Relaxed structures from a DFT study of these cases:
- N in place of one Si atom in the top plane of the Si/Ti-terminated Ti5Si3(0001) surface
- N in place of one Si atom 5.1 Å below the Si/Ti-terminated Ti5Si3(0001) surface

They can include metastable forms, forms that only their symmetry keeps from distorting, and reference structures, such as a clean host or a free molecule. Many lattices were held, and may come from another functional. Learned potentials proposed many of the starting structures, and made any amorphous part.

A slab (1 N, 17 Si and 28 Ti atoms), relaxed in rev-vdW-DF2 with the first 16 atoms held:
46
Lattice="7.4436 0 0 -3.7218 6.4463 0 0 0 26.3" pbc="T T F"
Si 2.915 0 5.5
Ti 5.585 0 5.5
Ti 0.929 1.609 5.5
Si -1.458 2.524 5.5
Si 2.264 3.922 5.5
Ti -2.793 4.837 5.5
Ti 3.722 2.149 6.776
Ti 0 4.298 6.776
Ti 1.858 0 8.052
Si 4.529 0 8.052
Ti -0.929 1.609 8.052
Si 1.458 2.524 8.052
Si -2.264 3.922 8.052
Ti 2.793 4.837 8.052
Ti 3.722 2.149 9.328
Ti 0 4.298 9.328
Si 2.926 0 10.61
Ti 0.924 1.596 10.596
Si -1.46 2.53 10.59
Si 2.259 3.912 10.61
Ti -2.799 4.849 10.622
Ti 1.877 6.444 10.596
Ti 3.731 2.151 11.88
Ti -0.007 4.29 11.88
Ti -0.915 1.585 13.112
Si 1.464 2.526 13.132
Si 0.801 6.441 13.133
Si -2.256 3.906 13.182
Ti 2.794 4.832 13.167
Ti -1.86 6.442 13.167
Ti 3.714 2.142 14.469
Ti 0.01 4.301 14.469
Ti 0.96 1.553 15.61
Si -1.425 2.468 15.586
Ti 1.896 6.391 15.61
Ti -2.822 4.888 15.674
Si 3.001 0.005 15.815
Si 2.216 3.85 15.815
Ti 4.053 2.432 17.24
Ti -0.41 4.152 17.24
N -2.566 4.443 17.776
Ti -0.691 1.196 17.874
Si 1.533 2.566 18.116
Ti 2.91 4.89 18.101
Ti -1.969 6.37 18.101
Si 0.732 6.402 18.116

A slab (1 N, 17 Si and 28 Ti atoms), relaxed in rev-vdW-DF2 with the first 16 atoms held:
46
Lattice="7.4436 0 0 -3.7218 6.4463 0 0 0 26.3" pbc="T T F"
Si 2.915 0 5.5
Ti 5.585 0 5.5
Ti 0.929 1.609 5.5
Si -1.458 2.524 5.5
Si 2.264 3.922 5.5
Ti -2.793 4.837 5.5
Ti 3.722 2.149 6.776
Ti 0 4.298 6.776
Ti 1.858 0 8.052
Si 4.529 0 8.052
Ti -0.929 1.609 8.052
Si 1.458 2.524 8.052
Si -2.264 3.922 8.052
Ti 2.793 4.837 8.052
Ti 3.722 2.149 9.328
Ti 0 4.298 9.328
Si 2.933 0.005 10.596
Ti 5.61 0.009 10.588
Ti 0.911 1.604 10.614
Si 5.971 2.547 10.64
Si 2.261 3.918 10.575
Ti -2.802 4.856 10.568
Ti 3.672 2.146 11.929
Ti 0.019 4.306 11.923
Ti 1.825 0.02 13.074
Si 4.599 0.006 13.05
Si -2.249 3.896 13.099
Ti 2.825 4.859 13.059
Ti -0.918 1.641 13.183
Si 1.447 2.603 13.289
Ti 3.602 1.721 14.655
Ti -0.09 4.679 14.652
N 2.31 0.007 15.049
Ti -2.818 4.991 15.414
Si 2.318 3.862 15.499
Ti 5.751 0.06 15.708
Ti 0.884 1.49 15.682
Si -1.472 2.662 15.734
Ti -0.817 6.353 16.973
Ti 3.739 2.551 17.285
Ti 0.782 4.008 17.469
Si -1.783 4.167 17.839
Ti 3.691 5.736 17.783
Ti -0.921 1.846 18.146
Si 1.523 1.597 18.282
Si 1.279 6.371 18.331

A slab (1 N, 17 Si and 28 Ti atoms), relaxed in rev-vdW-DF2 with the first 16 atoms held:
46
Lattice="7.4436 0 0 -3.7218 6.4463 0 0 0 26.3" pbc="T T F"
Si 2.915 0 5.5
Ti 5.585 0 5.5
Ti 0.929 1.609 5.5
Si -1.458 2.524 5.5
Si 2.264 3.922 5.5
Ti -2.793 4.837 5.5
Ti 3.722 2.149 6.776
Ti 0 4.298 6.776
Ti 1.858 0 8.052
Si 4.529 0 8.052
Ti -0.929 1.609 8.052
Si 1.458 2.524 8.052
Si -2.264 3.922 8.052
Ti 2.793 4.837 8.052
Ti 3.722 2.149 9.328
Ti 0 4.298 9.328
Si -1.426 2.47 10.529
Si 2.944 0.014 10.607
Ti 0.944 1.581 10.568
Si 2.238 3.904 10.607
Ti 1.881 6.42 10.568
Ti -2.785 4.824 10.683
Ti 3.836 2.236 11.848
Ti -0.133 4.242 11.848
Ti -0.824 1.427 13.107
Si 1.494 2.546 13.102
N -2.568 4.45 13.064
Ti 2.867 4.838 13.068
Ti -1.9 6.383 13.068
Si 0.77 6.425 13.102
Ti 3.872 2.277 14.292
Ti -0.186 4.232 14.292
Ti -2.806 4.861 15.444
Si 2.964 0.032 15.512
Si 2.212 3.896 15.512
Ti 0.923 1.579 15.611
Ti 1.894 6.437 15.611
Si -1.456 2.523 15.681
Ti 3.681 2.134 17.002
Ti 0.034 4.326 17.002
Ti 1.871 0.011 17.914
Ti 2.778 4.833 17.914
Ti -0.957 1.658 18.019
Si -2.287 3.963 18.053
Si 4.562 0.013 18.186
Si 1.431 2.503 18.186
